Relaxed structures: Fe3CuSb12

One point defect at a time was put into Fe3CuSb12: Fe vacancy; Cu-on-Sb antisite (next to 1 Cu, 1 Fe and 2 Sb). The perfect cell has 32 atoms. Its lattice was held, and the atoms relaxed.

Fe3CuSb12 (R-3), spin-polarized, relaxed in r2SCAN:
{"group": "R-3", "cell": {"a": 12.916, "c": 7.953}, "sites": [["Cu", "3b", 0, 0, 0.5], ["Fe", "9d", 0, 0.5, 0.5], ["Sb", "18f", 0.007, 0.8295, 0.3253], ["Sb", "18f", 0.0573, 0.2736, 0.1128]]}

Fe3CuSb12 (R-3), spin-polarized, relaxed in PBEsol:
{"group": "R-3", "cell": {"a": 12.807, "c": 7.87}, "sites": [["Cu", "3b", 0, 0, 0.5], ["Fe", "9d", 0, 0.5, 0.5], ["Sb", "18f", 0.0059, 0.8288, 0.3265], ["Sb", "18f", 0.0559, 0.2722, 0.1107]]}

A neutral Fe vacancy in Fe3CuSb12 (R-3), 32-atom cell, spin-polarized, relaxed in r2SCAN (doubtful):
31
Lattice="6.4581 -3.7286 5.3019 -6.4581 -3.7286 5.3019 0 -7.4572 -5.3019" pbc="T T T"
Cu 0 -7.457 -1.325
Sb -4.228 -8.719 -0.968
Sb 3.314 -10.559 -0.878
Sb 1.017 -3.096 -0.943
Sb -1.213 -5.55 0.007
Sb -1.172 -9.465 0.092
Sb 2.199 -7.407 0.107
Sb 5.421 -8.104 0.948
Sb -3.187 -11.832 0.956
Fe 3.229 -9.321 1.325
Fe 0 -3.729 1.325
Sb 1.037 -10.539 1.703
Sb -3.271 -6.811 1.695
Sb 2.143 -5.04 1.766
Sb 4.259 -11.236 2.544
Sb -5.287 -9.178 2.559
Sb 1.213 -1.907 2.644
Sb -1.165 -13.047 2.738
Sb 5.396 -5.706 2.717
Sb -4.194 -3.635 2.665
Sb 3.144 -8.084 3.529
Sb -2.23 -9.924 3.618
Sb -1.017 -4.361 3.594
Fe 0 -11.186 3.976
Fe -3.229 -5.593 3.976
Fe 3.229 -5.593 3.976
Sb 1.165 -9.325 5.215
Sb 1.062 -5.48 5.236
Sb -2.265 -7.551 5.287
Sb 4.315 -6.146 6.187
Cu 0 -7.457 6.627

A neutral Fe vacancy in Fe3CuSb12 (R-3), 32-atom cell, spin-polarized, relaxed in PBEsol:
31
Lattice="6.4036 -3.6971 5.2468 -6.4036 -3.6971 5.2468 0 -7.3942 -5.2468" pbc="T T T"
Cu 0 -7.394 -1.312
Sb 3.279 -10.476 -0.864
Sb 1.022 -3.005 -0.866
Sb -1.158 -5.486 0.026
Sb -1.162 -9.38 0.074
Sb 2.198 -7.344 0.081
Fe 3.202 -9.243 1.312
Fe 0 -3.697 1.312
Sb 1.015 -10.416 1.737
Sb -3.205 -6.75 1.729
Sb 2.097 -4.989 1.756
Sb 4.206 -11.141 2.543
Sb -5.241 -9.105 2.55
Sb 1.158 -1.908 2.598
Sb -1.142 -12.918 2.708
Sb 5.345 -5.666 2.675
Sb -4.166 -3.644 2.661
Sb -2.14 -9.83 3.54
Sb 3.124 -8.009 3.487
Sb -1.022 -4.39 3.49
Fe 0 -11.091 3.935
Fe -3.202 -5.546 3.935
Fe 3.202 -5.546 3.935
Sb 2.14 -12.352 4.33
Sb 1.142 -9.265 5.162
Sb -2.237 -7.448 5.209
Sb 1.058 -5.425 5.196
Sb -1.015 -11.767 6.133
Sb 4.306 -6.102 6.114
Sb -3.199 -4.341 6.141
Cu 0 -7.394 6.558

A neutral Cu-on-Sb antisite (next to 1 Cu, 1 Fe and 2 Sb) in Fe3CuSb12 (R-3), 32-atom cell, spin-polarized, relaxed in r2SCAN (doubtful):
32
Lattice="6.4581 -3.7286 5.3019 -6.4581 -3.7286 5.3019 0 -7.4572 -5.3019" pbc="T T T"
Cu -0.009 -7.468 -1.332
Sb -4.278 -8.754 -0.925
Cu 2.409 -7.159 -0.164
Sb -1.19 -5.587 0.049
Sb -1.028 -9.418 0.052
Sb 5.401 -8.039 0.935
Fe -3.219 -9.321 1.349
Fe 3.152 -9.243 1.273
Fe 0.008 -3.74 1.343
Sb 2.153 -5.255 1.647
Sb 0.992 -10.603 1.715
Sb -3.161 -6.807 1.778
Sb 4.208 -11.293 2.584
Sb 1.215 -1.877 2.641
Sb -1.2 -13.019 2.712
Sb -5.382 -9.237 2.691
Sb -4.221 -3.667 2.736
Sb 5.389 -5.693 2.751
Sb -2.075 -9.808 3.546
Sb 3.133 -8.089 3.61
Sb -1.048 -4.39 3.588
Fe -0.005 -11.181 3.988
Fe -3.237 -5.591 4.001
Fe 3.209 -5.609 3.965
Sb 3.27 -3.113 4.342
Sb -5.416 -6.792 4.402
Sb 1.045 -5.509 5.214
Sb 1.194 -9.369 5.296
Sb -2.265 -7.536 5.271
Sb 4.26 -6.166 6.21
Sb -3.295 -4.376 6.213
Cu -0.006 -7.46 6.649

A neutral Cu-on-Sb antisite (next to 1 Cu, 1 Fe and 2 Sb) in Fe3CuSb12 (R-3), 32-atom cell, spin-polarized, relaxed in PBEsol:
32
Lattice="6.4036 -3.6971 5.2468 -6.4036 -3.6971 5.2468 0 -7.3942 -5.2468" pbc="T T T"
Cu -0.003 -7.413 -1.315
Sb 3.252 -10.443 -0.878
Sb -4.316 -8.685 -0.857
Sb 1.039 -3.031 -0.858
Sb -1.058 -9.368 0.021
Cu 2.249 -7.227 -0.017
Sb -1.16 -5.536 0.057
Sb 5.281 -7.996 0.871
Sb -2.086 -2.41 0.87
Fe -3.196 -9.249 1.337
Fe 3.146 -9.21 1.316
Fe 0.024 -3.736 1.316
Sb 1.005 -10.449 1.736
Sb 2.105 -5.143 1.677
Sb -3.146 -6.772 1.759
Sb 4.131 -11.144 2.56
Sb -5.33 -9.154 2.65
Sb 1.16 -1.891 2.572
Sb -1.175 -12.899 2.691
Sb 5.352 -5.647 2.701
Sb -4.155 -3.626 2.687
Sb -1.946 -9.671 3.397
Sb 3.125 -8.022 3.532
Sb -1.02 -4.399 3.491
Fe -0.028 -11.08 3.946
Fe -3.202 -5.546 3.945
Fe 3.201 -5.546 3.925
Sb 1.167 -9.297 5.221
Sb -2.228 -7.467 5.205
Sb 1.071 -5.448 5.19
Sb -3.268 -4.323 6.129
Cu 0.007 -7.391 6.576
